Relaxed structures: amorphous Ge5Te82Se13

A learned potential made each cell by melting and quenching, and DFT then relaxed it at 0 K.

A cell of the glass, with its volume free (5 Ge, 13 Se and 82 Te atoms), relaxed in r2SCAN+rVV10:
100
Lattice="15.2933 0 0 0 15.2933 0 0 0 15.2933" pbc="T T T"
Te 4.064 5.133 0.032
Te 5.376 11.214 0.242
Se 13.804 6.601 0.513
Te 11.706 0.515 0.707
Te 12.329 11.696 0.663
Te 2.902 7.767 0.908
Te 8.018 10.477 0.913
Te 6.639 4.682 0.999
Se 3.477 14.442 1.185
Te 10.116 5.133 1.319
Se 13.751 3.185 1.584
Te 1.211 10.319 1.551
Te 10.147 13.628 1.658
Te 11.017 9.654 1.981
Ge 12.601 5.216 2.067
Te 15.054 15.004 2.423
Te 7.407 0.905 2.451
Te 6.379 7.456 2.901
Se 2.495 2.625 3.083
Ge 13.788 1.753 3.488
Te 5.188 12.103 3.47
Te 0.649 6.022 3.711
Te 11.203 1.407 3.775
Te 7.107 3.338 3.845
Te 8.992 7.344 3.804
Te 7.93 11.901 3.875
Te 3.069 10.161 4.137
Te 0.085 9.329 4.327
Te 13.918 11.753 4.258
Te 11.292 13.964 4.342
Te 13.268 6.177 4.375
Te 3.55 0.735 4.454
Te 1.208 14.41 4.635
Te 4.981 5.877 4.728
Te 11.505 10.53 4.724
Ge 1.295 3.729 4.832
Te 7.436 14.77 5.18
Se 14.605 2.585 5.536
Te 10.774 3.995 5.92
Te 8.521 8.995 6.089
Te 4.93 13.33 6.109
Te 6.71 1.972 6.351
Te 4.056 7.799 6.586
Te 2.384 11.851 6.624
Se 2.598 4.067 6.754
Te 13.215 14.745 6.912
Te 13.966 8.757 7.014
Se 10.984 6.08 7.45
Te 2.574 1.509 7.587
Te 9.801 2.013 7.557
Te 8.996 13.252 7.611
Te 8.527 6.835 7.874
Te 12.153 12.55 8.225
Se 14.202 4.823 8.459
Te 0.186 7.019 8.551
Te 2.607 9.972 8.737
Te 8.575 10.756 8.713
Te 14.673 11.217 8.683
Te 12.322 1.4 8.834
Te 2.637 13.879 8.777
Te 5.299 7.071 9.026
Te 5.537 10.611 9.043
Te 5.674 4.266 9.123
Te 5.843 14.951 9.872
Te 1.181 1.915 10.022
Te 8.357 4.107 10.042
Te 8.576 15.124 10.047
Te 0.187 13.657 10.138
Ge 12.824 5.083 10.419
Te 11.371 7.248 10.493
Se 2.278 4.051 10.878
Se 11.404 3.28 10.968
Te 5.528 12.472 11.125
Te 12.271 13.897 11.157
Te 8.766 11.888 11.65
Te 4.543 3.31 11.763
Te 2.712 8.117 11.843
Te 11.543 11.319 11.878
Te 7.118 9.022 12.105
Se 14.408 5.091 12.27
Se 5.846 6.702 12.261
Te 2.099 15.031 12.466
Te 7.877 5.227 12.627
Te 8.786 0.809 12.712
Se 12.398 8.122 12.692
Te 0.018 11.448 12.702
Te 2.636 10.64 13.042
Te 14.162 2.069 13.113
Ge 12.749 6.025 13.759
Te 13.248 14.652 13.848
Te 3.312 1.743 13.979
Te 1.483 6.861 14.031
Te 8.678 13.538 13.983
Te 10.932 4.171 14.093
Te 8.652 8.441 14.302
Te 1.868 13.322 14.842
Te 0.805 2.669 14.937
Te 14.423 9.855 14.945
Te 6.982 2.111 15.124
Te 5.733 13.996 15.148

A cell of the glass, with its volume free (5 Ge, 13 Se and 82 Te atoms), relaxed in r2SCAN+rVV10:
100
Lattice="15.2545 0 0 0 15.2545 0 0 0 15.2545" pbc="T T T"
Te 8.284 14.224 0.253
Te 11.026 4.987 0.367
Te 3.523 12.782 0.812
Te 0.208 0.444 0.88
Te 5.649 2.634 0.908
Te 0.08 5.329 0.916
Te 4.04 8.939 1.03
Te 11.953 13.936 1.198
Te 12.864 8.727 1.435
Te 10.291 7.692 1.502
Te 2.392 3.959 1.615
Te 12.573 1.362 2.034
Te 5.668 6.349 2.206
Te 9.756 10.604 2.353
Se 1.033 8.042 2.616
Te 7.033 11.147 2.692
Te 6.432 0.185 2.849
Te 9.85 1.508 2.841
Te 13.516 4.404 2.921
Te 1.732 0.47 3.205
Te 2.139 12.863 3.214
Se 13.603 11.257 3.503
Te 9.638 4.126 3.611
Te 2.939 9.548 3.59
Te 3.529 5.379 3.784
Te 7.547 7.045 4.056
Te 7.56 13.261 4.407
Ge 0.102 7.237 4.683
Te 12.759 7.416 4.77
Se 11.486 13.741 4.86
Te 14.282 1.192 4.968
Te 0.183 4.606 5.028
Te 9.92 10.101 5.118
Te 5.182 1.133 5.223
Ge 12.523 9.945 5.16
Te 6.142 3.703 5.371
Te 13.958 13.149 5.411
Te 4.418 12.658 5.555
Se 8.724 3.577 5.95
Se 12.096 2.074 6.253
Te 5.887 8.218 6.35
Te 1.475 8.492 6.499
Ge 10.958 0.012 6.615
Se 8.575 0.266 6.698
Te 2.011 12.018 6.917
Te 9.674 6.511 7.093
Te 2.376 5.482 7.278
Te 13.406 11.065 7.364
Te 2.625 2.688 7.507
Te 14.646 0.112 7.649
Se 8.087 11.752 7.74
Te 7.016 6.286 8.003
Se 10.344 8.848 7.993
Te 5.622 12.28 8.162
Te 14.503 8.356 8.416
Ge 8.849 13.919 8.516
Te 1.788 14.287 8.528
Te 14.615 5.447 8.674
Se 11.243 14.171 8.713
Te 4.577 9.258 8.818
Se 5.77 2.483 9.078
Te 8.306 2.702 9.289
Te 4.111 6.554 9.61
Te 11.956 2.69 9.679
Te 1.121 2.245 9.758
Te 12.007 5.592 9.845
Te 11.984 8.673 10.112
Te 7.605 9.096 10.547
Te 1.53 10.554 10.811
Te 7.748 14.445 10.817
Te 14.546 12.109 11.031
Te 3.485 12.53 11.058
Te 8.426 4.721 11.154
Te 5.071 1.607 11.507
Te 0.866 5.963 11.481
Te 2.914 3.56 11.59
Te 9.13 12.263 11.786
Te 5.952 7.12 12.012
Se 11.506 13.118 12.229
Te 11.28 2.799 12.383
Te 9.474 8.786 12.509
Te 2.125 14.671 12.476
Te 13.963 8.201 12.76
Te 12.383 5.733 12.893
Te 4.167 9.083 13.019
Te 13.392 1.091 13.14
Te 5.973 11.226 13.385
Te 7.186 3.464 13.513
Te 0.016 13.155 13.517
Te 4.44 5.249 13.904
Te 2.047 6.774 13.886
Se 6.331 14.353 13.949
Ge 11.522 14.733 14.005
Se 9.527 0.771 14.084
Te 1.524 2.139 14.192
Te 12.689 10.178 14.349
Te 4.173 0.838 14.661
Te 7.84 9.758 14.728
Te 8.399 5.607 14.825
Te 2.091 10.66 15.096

A cell of the glass, with its volume free (5 Ge, 13 Se and 82 Te atoms), relaxed in r2SCAN+rVV10:
100
Lattice="15.3246 0 0 0 15.3246 0 0 0 15.3246" pbc="T T T"
Te 13.357 7.08 0.022
Te 13.412 2.27 0.053
Te 9.14 7.309 0.199
Te 9.406 14.408 0.302
Te 5.748 13.21 0.532
Te 14.762 15.21 0.54
Te 1.791 1.197 1.448
Te 7.348 2.407 1.593
Se 6.74 8.778 1.619
Te 11.512 10.473 1.583
Te 11.281 1.666 1.728
Te 5.648 6.381 1.674
Te 0.308 3.803 2.279
Te 2.673 7.609 2.344
Te 4.871 3.213 2.65
Te 1.575 11.538 2.595
Te 13.928 6.239 2.664
Te 0.028 8.699 2.723
Te 10.247 7.052 3.045
Te 12.156 12.661 3.1
Te 9.527 9.685 3.371
Te 9.593 13.779 3.418
Te 11.582 3.493 3.742
Te 6.049 11.569 3.731
Te 2.127 15.144 3.902
Te 2.222 4.644 4.163
Te 6.042 14.383 4.212
Te 6.165 5.566 4.292
Ge 3.571 11.031 4.383
Te 8.38 2.226 4.656
Te 14.849 14.667 4.727
Te 15.197 11.814 4.769
Te 3.442 8.486 4.918
Se 5.997 1.944 5.287
Te 13.699 2.547 5.284
Se 7.626 7.522 5.258
Te 11.363 7.042 5.807
Te 2.433 2.53 6.123
Te 11.122 9.725 6.32
Te 2.73 12.727 6.281
Te 9.712 13.273 6.311
Te 9.17 4.288 6.607
Te 5.147 14.069 6.85
Te 12.261 14.003 7.012
Te 14.951 5.677 7.051
Te 6.047 10.929 7.22
Te 6.256 8.1 7.313
Te 12.508 1.408 7.53
Te 5.913 4.574 7.591
Te 3.153 4.468 8.007
Se 14.828 9.645 8.088
Te 1.094 15.124 8.113
Te 9.221 2.058 8.252
Se 12.76 5.344 8.418
Se 2.805 7.935 8.563
Te 6.43 2.045 8.686
Ge 0.455 7.56 8.691
Te 12.337 9.491 8.873
Te 8.62 7.136 9.109
Te 0.306 12.763 9.448
Se 0.205 2.994 9.688
Te 8.792 14.214 9.651
Te 3.02 0.716 9.896
Te 9.252 9.697 9.981
Te 5.742 10.429 9.973
Te 4.6 13.804 10.116
Te 2.948 10.116 10.181
Ge 14.127 4.816 10.297
Te 10.431 5.671 10.761
Se 15.284 6.803 10.926
Te 10.758 12.835 11.023
Se 13.596 0.08 11.206
Te 4.616 6.35 11.284
Se 5.038 2.523 11.641
Te 8.138 4.341 11.606
Ge 14.722 2.146 11.783
Te 7.677 0.141 11.88
Te 0.719 13.686 11.985
Te 2.962 3.875 12.241
Se 13.109 3.87 12.231
Te 13.589 10.814 12.243
Te 9.988 1.612 12.373
Te 3.178 12.347 12.427
Te 12.236 8.388 12.452
Ge 11.591 14.862 12.472
Te 2.796 8.088 12.725
Te 9.543 9.084 12.831
Te 6.736 6.153 13.138
Se 6.442 10.047 13.234
Se 1.151 2.014 13.338
Te 4.57 14.963 14.111
Te 6.062 2.069 14.335
Te 1.854 10.471 14.543
Te 7.881 12.006 14.564
Te 1.771 6.203 14.764
Te 14.508 11.236 14.805
Te 11.981 13.732 14.847
Te 11.171 5.492 14.862
Te 4.976 8.852 14.937
Te 3.779 4.151 15.035

A cell of the glass, with its volume free (5 Ge, 13 Se and 82 Te atoms), relaxed in r2SCAN+rVV10:
100
Lattice="15.2724 0 0 0 15.2724 0 0 0 15.2724" pbc="T T T"
Te 13.523 13.2 0.049
Te 2.445 0.898 0.338
Te 13.19 2.156 0.452
Te 10.392 2.895 0.727
Te 5.316 1.663 0.761
Te 10.144 9.817 1.047
Se 1.957 10.396 1.061
Te 1.707 12.945 1.191
Te 7.618 8.843 1.346
Te 7.315 4.076 1.375
Te 11.112 7.213 1.506
Te 13.878 7.425 1.488
Te 5.471 12.314 1.573
Te 1.718 6.404 1.905
Te 7.764 0.056 2.122
Te 4.493 5.612 2.081
Te 13.532 11.13 2.3
Te 10.551 15.077 2.399
Te 4.065 10.031 2.658
Te 15.191 3.224 2.883
Te 3.871 3.205 3.476
Te 14.161 0.652 3.652
Te 13.168 5.14 3.999
Te 2.003 8.178 4.139
Te 7.133 9.429 4.093
Te 12.656 12.982 4.213
Te 13.888 8.875 4.274
Te 9.516 10.998 4.312
Se 1.397 12.064 4.334
Te 6.936 1.682 4.559
Se 1.784 3.831 4.711
Se 8.713 5.701 4.673
Te 11.138 7.403 4.774
Te 4.446 7.054 5.1
Te 9.478 3.003 5.197
Se 5.209 13.047 5.198
Se 2.714 0.446 5.493
Ge 14.719 12.315 5.705
Ge 2.898 13.345 5.69
Te 10.659 0.297 5.798
Ge 0.356 0.554 5.84
Te 8.157 14.459 6.047
Te 12.187 3.711 6.162
Te 7.351 6.426 6.711
Te 13.98 10.171 6.9
Te 9.154 11.883 6.884
Se 5.771 2.64 6.965
Se 15.1 2.447 7.199
Se 5.961 9.895 7.293
Se 14.977 14.055 7.288
Te 3.466 8.578 7.36
Ge 5.204 12.127 7.439
Te 1.261 6.55 7.523
Te 11.182 7.533 7.566
Te 3.267 4.555 7.676
Se 2.88 12.463 7.894
Te 12.948 5.538 8.384
Te 7.495 2.406 8.715
Te 12.179 1.216 8.806
Ge 1.61 2.725 8.762
Te 8.734 5.015 8.87
Te 11.897 12.629 9.028
Se 6.496 13.365 8.973
Te 2.982 0.586 9.294
Te 5.495 7.594 9.46
Te 10.202 14.926 9.97
Te 14.195 7.801 10.145
Te 10.988 10.054 10.236
Te 0.793 11.25 10.361
Te 4.378 5.255 10.576
Te 0.071 3.703 10.704
Te 1.572 6.72 10.663
Te 6.653 11.226 10.69
Te 0.131 14.097 10.748
Te 3.614 11.285 10.986
Te 13.789 1.393 11.166
Te 7.767 6.902 11.179
Se 13.131 13.103 11.322
Te 10.487 4.035 11.386
Te 6.312 1.568 11.73
Te 10.673 7.466 11.779
Te 3.341 1.279 11.922
Te 8.38 13.017 12.007
Te 9.345 1.639 12.059
Te 10.447 11.286 12.67
Te 13.408 7.547 12.767
Te 1.03 10.624 13.036
Te 7.291 9.136 13.066
Te 4.664 5.886 13.518
Te 1.419 7.02 13.533
Te 4.673 8.79 13.876
Te 13.65 10.501 14.022
Te 2.51 13.959 13.971
Te 6.623 0.117 14.134
Te 7.335 5.221 14.082
Te 10.598 5.024 14.246
Te 5.162 11.938 14.206
Te 13.633 4.51 14.293
Te 1.241 4.42 14.52
Te 10.769 13.764 15.11

A cell of the glass, with its volume free (5 Ge, 13 Se and 82 Te atoms), relaxed in r2SCAN+rVV10:
100
Lattice="15.2343 0 0 0 15.2343 0 0 0 15.2343" pbc="T T T"
Se 3.003 3.132 0.521
Se 10.15 9.653 0.462
Te 0.572 12.395 0.885
Te 1.635 0.992 0.974
Te 14.043 2.55 1.013
Te 11.446 4.051 1.268
Te 3.01 11.09 1.338
Te 7.03 1.839 1.425
Ge 6.489 12.246 1.689
Te 9.791 1.193 1.764
Te 13.075 6.18 2.078
Te 2.666 7.082 2.099
Se 6.412 9.898 2.129
Te 12.951 0.327 2.204
Te 5.893 6.064 2.202
Te 10.945 11.448 2.178
Se 4.36 13.246 2.201
Se 0.42 8.429 2.574
Se 7.998 13.462 3.049
Te 6.157 0.016 3.426
Te 10.715 7.448 3.395
Te 7.428 4.168 3.671
Te 12.462 9.69 3.749
Te 3.322 1.685 3.768
Te 0.741 3.596 3.759
Te 14.258 12.299 3.884
Te 10.177 2.432 4.249
Te 13.742 5.159 4.607
Ge 6.371 9.779 4.581
Te 2.133 14.452 4.903
Te 4.726 7.695 4.976
Te 0.427 8.067 5.103
Te 11.852 13.875 5.256
Te 8.803 8.88 5.367
Te 2.505 4.983 5.497
Te 13.73 0.713 5.619
Te 2.403 10.051 5.599
Se 9.462 11.501 5.579
Te 5.478 12.053 5.813
Te 9.564 0.325 5.94
Te 7.724 5.988 5.895
Te 0.565 12.127 6.189
Te 3.856 2.521 6.402
Te 10.04 4.759 6.993
Te 3.876 14.714 7.018
Te 7.805 12.14 7.388
Te 12.406 10.338 7.506
Te 12.149 1.659 7.728
Te 0.556 4.308 7.664
Te 11.418 7.288 7.699
Te 3.74 7.52 7.687
Te 7.844 2.441 8.532
Te 5.415 5.35 8.456
Te 15.005 6.821 8.571
Se 8.323 8.325 9.025
Te 0.91 14.382 8.996
Se 10.798 11.356 9.22
Te 13.638 13.384 9.382
Te 9.996 14.754 9.405
Te 14.151 2.481 9.548
Te 14.447 10.117 9.486
Te 6.309 9.774 9.636
Te 2.086 11.166 9.717
Se 6.269 0.928 9.754
Te 3.699 3.702 9.923
Te 11.649 3.703 10.31
Te 2.054 6.905 10.304
Ge 9.969 9.409 10.352
Te 11.667 7.46 10.493
Te 8.525 4.29 10.641
Te 7.701 14.124 10.777
Te 4.488 12.334 10.996
Te 5.275 7.848 11.36
Te 12.082 14.767 11.367
Te 2.947 14.921 11.353
Te 1.433 9.258 11.639
Te 1.451 2.116 12.076
Se 8.793 10.334 12.213
Te 4.955 4.368 12.4
Te 14.219 6.169 12.493
Te 7.818 2.609 12.676
Se 11.846 3.585 12.869
Te 12.872 11.228 12.892
Te 10.402 1.48 13.285
Te 1.234 12.944 13.311
Te 14.451 15.17 13.424
Te 4.815 0.167 13.54
Ge 3.587 2.44 13.549
Te 3.847 11.451 13.711
Ge 10.408 11.11 13.814
Te 5.898 8.723 13.902
Te 8.218 7.183 14.031
Te 12.363 7.444 14.147
Te 0.674 4.876 14.255
Te 2.514 6.961 14.647
Se 6.996 12.555 14.586
Te 9.471 13.402 14.726
Te 13.964 9.627 14.85
Te 7.036 4.938 15.143
Te 12.894 13.7 15.211

A cell of the glass, with its volume free (5 Ge, 13 Se and 82 Te atoms), relaxed in r2SCAN+rVV10:
100
Lattice="15.2913 0 0 0 15.2913 0 0 0 15.2913" pbc="T T T"
Te 0.67 5.029 0.121
Te 0.891 1.148 0.636
Te 3.9 9.315 0.576
Te 10.964 4.417 0.78
Te 5.88 12.996 0.817
Te 3.456 5.251 0.948
Se 8.035 9.211 0.984
Te 8.085 14.695 1.143
Te 4.078 1.243 1.269
Te 12.97 7.205 1.261
Ge 9.345 12.44 1.547
Te 6.372 7.373 1.611
Te 6.585 3.515 2.299
Te 0.268 9.809 2.432
Te 8.425 5.567 2.617
Te 2.4 8.017 2.579
Te 0.29 14.451 2.57
Se 7.756 10.98 2.662
Se 11.43 12.537 2.674
Te 0.085 3.858 2.762
Te 11.226 8.791 2.791
Se 10.954 0.812 3.164
Te 2.457 12.077 3.304
Te 4.363 14.18 3.581
Te 2.885 4.018 3.862
Te 14.827 6.272 4.127
Ge 10.806 14.055 4.401
Te 11.8 4.674 4.538
Te 4.102 10.004 4.534
Te 7.302 0.548 4.608
Te 10.051 2.518 4.872
Te 14.007 11.84 4.906
Te 0.444 0.442 5.003
Te 12.683 9.368 5.049
Te 8.327 13.324 5.026
Te 5.666 4.121 5.151
Te 8.571 7.425 5.208
Te 3.123 0.06 5.85
Te 5.848 6.753 5.972
Te 14.076 4.192 6.139
Te 8.441 9.963 6.381
Te 5.192 11.89 6.417
Te 12.398 13.542 6.431
Te 2.084 3.611 6.593
Te 1.551 9.27 6.599
Te 2.655 6.298 7.087
Te 6.19 0.847 7.227
Te 2.096 11.958 7.397
Te 12.936 1.919 7.725
Te 10.142 4.986 7.742
Te 10.646 10.306 8.007
Te 10.042 0.458 8.119
Te 12.669 7.52 8.421
Te 5.776 10.05 8.481
Te 14.902 12.691 8.688
Te 7.613 14.331 8.716
Te 14.954 9.043 8.792
Te 0.855 15.222 8.778
Ge 11.993 3.78 9.229
Te 7.85 5.14 9.32
Te 3.683 2.843 10.049
Se 13.484 5.517 9.98
Te 2.205 6.641 9.98
Te 3.436 10.78 10.021
Te 7.26 2.543 10.129
Te 0.83 3.521 10.087
Te 9.559 9.714 10.476
Te 3.514 14.036 10.536
Ge 10.768 0.629 10.645
Se 6.327 7.92 10.731
Se 12.655 14.36 10.733
Se 0.019 1.23 10.849
Te 4.707 5.675 10.872
Te 12.341 10.286 11.097
Se 11.349 2.837 11.312
Se 9.19 12.73 11.44
Te 0.034 11.139 11.911
Ge 11.518 12.625 11.924
Te 3.413 1.083 12.122
Te 5.727 13.278 12.162
Te 7.832 4.362 12.307
Te 9.144 15.169 12.48
Te 11.147 6.664 12.582
Te 4.51 10.766 12.675
Te 1.138 7.132 12.924
Te 7.069 8.841 13.007
Te 14.909 13.702 13.047
Te 3.762 7.696 13.513
Te 8.844 6.782 14.076
Te 12.588 8.532 14.079
Te 13.209 3.919 14.405
Te 12.147 12.72 14.445
Se 4.884 14.734 14.447
Te 4.205 3.199 14.505
Te 7.406 2.82 14.736
Te 13.511 1.181 14.792
Te 0.231 10.18 14.759
Se 9.848 11.374 14.819
Se 9.944 2.251 15.09
Te 1.23 12.788 15.148
